Tetragonal Na5PH2 from first principles

The formula and the starting structure were drawn at random, so another structure may well be more stable.

How was it computed?
Structure relaxed by PBE+D3(BJ) in the program Quantum ESPRESSO. Also run on that structure: the hybrid HSE06@PBE (GPAW). Relaxed separately: the machine-learned potential PET-OMat-S+D3(BJ).

Computing times, on virtual CPUs of a shared server
Method | k-points | One run
PBE+D3(BJ) (Quantum ESPRESSO) | 6×6×3 | 2 min on 1 CPU
r2SCAN+D3(BJ) (VASP) | 6×6×3 | not given
HSE06@PBE (GPAW) | 3×3×2 | not given
PET-OMat-S+D3(BJ) | n/a | under 1 s on 1 CPU
One run is the wall time to compute the 8-atom cell from scratch, at fixed geometry with those k-points, plus any analysis of its bands, orbitals and charges, which differs between methods.

A machine-learned potential finds that this structure, once disturbed, distorts and gains at least 86 meV per atom. The HSE06@PBE k-mesh misses a band edge, which was reached by a step of 0.42 eV along the PBE+D3(BJ) bands. The formation energy's elemental references include orthorhombic P.

Where are the atoms?
The crystal is tetragonal, P4/mmm (No. 123), with a = 4.587 Å, c = 7.871 Å. Its sites are H 2h (1/2, 1/2, 0.204); Na 4i (0, 1/2, 0.265), 1d (1/2, 1/2, 1/2); P 1b (0, 0, 1/2).

What does the calculation predict?
Property | Method and value
Band gap (eV) | PBE+D3(BJ) gives 0.50, HSE06@PBE gives 1.06
Formation energy (eV/atom) | PBE+D3(BJ) gives −0.191, PET-OMat-S+D3(BJ) gives −0.202
Volume per atom (Å³) | PBE+D3(BJ) gives 20.70, PET-OMat-S+D3(BJ) gives 20.63
Highest TO phonon at Γ (cm⁻¹) | PBE+D3(BJ) gives 759, PET-OMat-S+D3(BJ) gives 781

In PBE+D3(BJ) the gap is direct; the valence edge is mainly P p.

What is known of its stability?
At 0 K, PBE+D3(BJ) finds no imaginary vibration at the zone centre, though PET-OMat-S+D3(BJ) finds it unstable against strain.